Relaxed surfaces of TlCsZnSiTe4 (C2/c)

Miller indices refer to the conventional cell with roughly a = 12.1 Å, b = 11.6 Å, c = 18.1 Å, beta = 104.1°. A slab's termination, or an adsorbate's site, needn't be the most stable one. Unless it was free, the lattice is the bulk crystal's, which may come from another functional.

A (001) slab (4 Cs, 4 Si, 16 Te, 4 Tl and 4 Zn atoms), relaxed in r2SCAN:
32
Lattice="8.3397 0 0 -0.2524 8.3359 0 0 0 31.1272" pbc="T T F"
Te 5.189 2.295 8.218
Te 0.931 2.428 8.151
Cs 0.855 6.664 8.604
Tl 4.953 5.59 8.784
Si 7.258 2.441 9.649
Zn 3.014 2.506 9.845
Te 7 4.537 10.997
Te 7.146 0.358 11.155
Te 3.082 4.734 11.213
Te 2.991 0.322 11.343
Zn 0.825 4.639 12.48
Si 0.879 0.526 12.655
Cs 5.057 2.574 13.737
Tl 3.837 6.698 13.747
Te 0.484 6.786 14.107
Te 0.792 2.548 14.163
Te 4.429 0.478 16.964
Te 4.484 4.576 17.02
Cs 0.163 0.452 17.39
Tl 1.131 4.664 17.38
Si 4.341 2.5 18.472
Zn 4.143 6.723 18.647
Te 2.229 2.704 19.785
Te 1.886 6.628 19.914
Te 6.414 2.668 19.972
Te 6.308 6.825 20.13
Zn 2.206 0.52 21.282
Si 6.302 0.585 21.478
Tl 0.016 5.772 22.343
Cs 4.113 4.698 22.523
Te 0.031 0.731 22.91
Te 4.289 0.598 22.976

A (110) slab (8 Cs, 8 Si, 32 Te, 8 Tl and 8 Zn atoms), relaxed in r2SCAN:
64
Lattice="8.3397 0 0 3.1191 17.8112 0 0 0 34.9406" pbc="T T F"
Tl 4.538 8.706 8.329
Te 6.207 11.27 9.273
Te 2.376 10.912 9.588
Zn 8.434 11.911 10.215
Tl 7.769 16.808 10.616
Te 4.658 16.992 10.584
Te 8.459 7.846 11.295
Zn 6.395 9.605 11.297
Te 4.241 7.886 11.525
Si 2.145 9.307 11.494
Cs 2.152 4.545 11.586
Cs 4.353 13.389 11.891
Te 8.632 13.708 12.132
Si 1.862 0.135 12.843
Te 4.04 1.411 12.775
Te 8.183 1.704 12.993
Te 2.251 10.457 13.797
Te 6.374 10.613 13.772
Si 8.49 11.919 13.926
Te 4.965 16.176 14.641
Cs 9.276 16.588 14.754
Zn 4.1 2.52 15.201
Si 8.319 2.821 15.28
Te 6.221 4.249 15.303
Cs 8.248 7.563 15.332
Te 2.042 4.269 15.478
Tl 5.243 12.599 16.152
Te 8.598 13.009 16.197
Tl 4.182 7.347 16.411
Zn 5.023 17.537 16.929
Te 8.068 1.196 17.158
Te 4.161 0.95 17.279
Te 6.036 9.78 17.662
Te 2.128 9.534 17.782
Zn 8.292 11.004 18.011
Tl 6.015 3.383 18.53
Te 4.718 15.532 18.744
Tl 8.072 15.942 18.788
Te 8.155 6.461 19.462
Cs 1.949 3.167 19.608
Te 3.975 6.481 19.638
Si 1.877 7.909 19.66
Zn 6.096 8.21 19.739
Cs 4.04 11.953 20.186
Te 8.351 12.365 20.3
Si 4.825 16.623 21.014
Te 7.946 0.273 21.144
Te 3.823 0.117 21.169
Te 2.014 9.026 21.947
Si 8.334 10.595 22.098
Te 6.157 9.319 22.165
Te 4.684 14.833 22.808
Cs 8.962 15.153 23.049
Si 8.051 1.423 23.447
Te 5.956 2.844 23.415
Cs 8.045 6.185 23.355
Zn 3.801 1.125 23.643
Te 1.737 2.884 23.646
Tl 5.547 11.733 24.325
Te 8.657 11.549 24.356
Zn 4.882 16.63 24.726
Te 10.94 17.629 25.352
Te 7.109 17.271 25.668
Tl 5.658 2.024 26.612

A (11-1) slab (8 Cs, 8 Si, 32 Te, 8 Tl and 8 Zn atoms), relaxed in r2SCAN:
64
Lattice="8.3397 0 0 2.8667 18.3378 0 0 0 31.473" pbc="T T F"
Te 1.714 3.102 8.368
Tl 4.824 3.058 8.38
Cs 8.527 12.496 9.04
Te 4.195 6.114 9.267
Te 8.395 6.477 9.409
Te 6.224 15.486 9.708
Si 2.056 4.98 9.943
Te 10.708 15.464 10.181
Tl 4.37 12.586 10.301
Zn 8.389 16.641 10.281
Te 6.437 9.711 10.557
Te 2.286 9.776 10.661
Cs 1.516 0.376 11.045
Te 5.717 0.763 11.141
Zn 4.316 8.033 11.063
Si 8.555 8.383 11.058
Cs 6.383 4.511 12.136
Te 2.067 4.094 12.323
Zn 6.383 15.023 12.291
Si 10.466 14.876 12.611
Te 8.453 13.431 13.034
Te 4.229 13.648 13.342
Te 8.309 7.676 13.447
Si 8.458 18.318 13.547
Te 4.411 7.483 13.623
Zn 2.146 6.248 13.858
Tl 6.259 10.145 13.898
Te 6.354 17.06 14
Te 10.558 16.951 14.108
Cs 2.215 10.536 14.685
Te 5.718 1.969 15.086
Tl 2.348 1.612 15.274
Tl 5.234 5.629 16.199
Te 1.865 5.272 16.387
Cs 8.234 15.043 16.788
Te 8.23 8.628 17.365
Te 4.095 8.519 17.473
Zn 5.436 0.993 17.615
Tl 4.19 15.434 17.575
Si 1.991 7.26 17.926
Te 6.038 18.095 17.85
Te 10.479 17.903 18.026
Te 6.22 11.931 18.131
Te 1.996 12.148 18.439
Si 8.323 10.703 18.862
Te 5.516 3.147 19.15
Zn 4.066 10.556 19.182
Cs 1.2 2.73 19.337
Te 1.865 6.478 20.332
Cs 6.066 6.865 20.428
Si 10.234 17.196 20.415
Zn 6.133 17.546 20.41
Te 8.163 15.803 20.812
Te 4.012 15.868 20.916
Zn 2.06 8.938 21.192
Tl 6.079 12.993 21.172
Te 8.08 10.115 21.292
Si 5.526 2.261 21.53
Te 4.226 10.093 21.765
Te 7.527 0.764 22.063
Te 3.388 1.127 22.206
Cs 10.262 13.083 22.433
Te 5.868 4.139 23.105
Tl 2.759 4.183 23.093

A (10-2) slab (12 Cs, 12 Si, 48 Te, 12 Tl and 12 Zn atoms), relaxed in r2SCAN:
96
Lattice="11.6142 0 0 0 26.3081 0 0 0 28.9697" pbc="T T F"
Te 8.229 8.588 8.299
Te 3.385 21.742 8.299
Te 7.889 4.19 8.645
Te 3.725 17.344 8.645
Zn 9.291 6.357 9.098
Zn 2.323 19.511 9.098
Tl 7.029 1.076 9.76
Tl 4.585 14.23 9.76
Te 5.389 10.745 10.199
Te 6.225 23.899 10.199
Te 11.525 6.461 10.341
Te 0.089 19.615 10.341
Si 6.861 8.687 10.386
Cs 11.311 10.233 10.376
Si 4.753 21.841 10.386
Cs 0.304 23.387 10.376
Te 5.212 6.742 10.53
Te 6.402 19.896 10.53
Cs 10.959 2.795 10.568
Cs 0.655 15.949 10.568
Si 6.637 4.644 10.792
Si 4.977 17.798 10.792
Te 4.878 2.899 11.096
Te 6.736 16.053 11.096
Te 2.356 12.888 12.148
Te 9.258 26.042 12.148
Tl 7.673 12.136 12.343
Tl 3.941 25.29 12.343
Zn 9.872 6.757 12.361
Te 8.301 8.918 12.438
Zn 1.743 19.911 12.361
Te 3.313 22.072 12.438
Zn 3.975 10.736 12.458
Zn 7.639 23.89 12.458
Te 2.393 8.617 12.621
Te 9.221 21.771 12.621
Te 8.207 4.689 12.789
Te 3.407 17.843 12.789
Tl 1.797 5.396 12.928
Tl 9.817 18.55 12.928
Te 0.542 1.9 14.153
Te 11.072 15.054 14.153
Si 1.027 13.069 14.3
Si 10.587 26.223 14.3
Cs 5.459 7.096 14.422
Cs 6.155 20.25 14.422
Cs 6.155 1.822 14.547
Te 5.578 11.036 14.485
Te 11.076 11.036 14.485
Cs 5.459 14.976 14.547
Te 0.538 24.19 14.485
Te 6.036 24.19 14.485
Si 1.027 9.002 14.67
Si 10.587 22.156 14.67
Te 11.072 7.017 14.817
Te 0.542 20.171 14.817
Tl 9.817 3.521 16.042
Tl 1.797 16.675 16.042
Te 3.407 4.229 16.18
Te 8.207 17.383 16.18
Te 9.221 0.3 16.349
Te 2.393 13.454 16.349
Te 3.313 0 16.532
Zn 3.975 11.336 16.511
Te 8.301 13.154 16.532
Zn 7.639 24.49 16.511
Zn 1.743 2.16 16.609
Tl 7.673 9.935 16.627
Zn 9.872 15.314 16.609
Tl 3.941 23.089 16.627
Te 2.356 9.183 16.822
Te 9.258 22.337 16.822
Te 6.736 6.018 17.873
Te 4.878 19.172 17.873
Si 4.977 4.273 18.177
Si 6.637 17.427 18.177
Te 6.402 2.175 18.44
Cs 0.655 6.122 18.401
Te 5.212 15.329 18.44
Cs 10.959 19.276 18.401
Si 4.753 0.23 18.584
Te 0.089 2.456 18.628
Cs 11.311 11.838 18.594
Si 6.861 13.384 18.584
Te 11.525 15.61 18.628
Cs 0.304 24.992 18.594
Te 5.389 11.327 18.771
Te 6.225 24.481 18.771
Tl 4.585 7.841 19.209
Tl 7.029 20.995 19.209
Zn 2.323 2.56 19.872
Zn 9.291 15.714 19.872
Te 3.725 4.728 20.325
Te 7.889 17.882 20.325
Te 3.385 0.329 20.67
Te 8.229 13.483 20.67
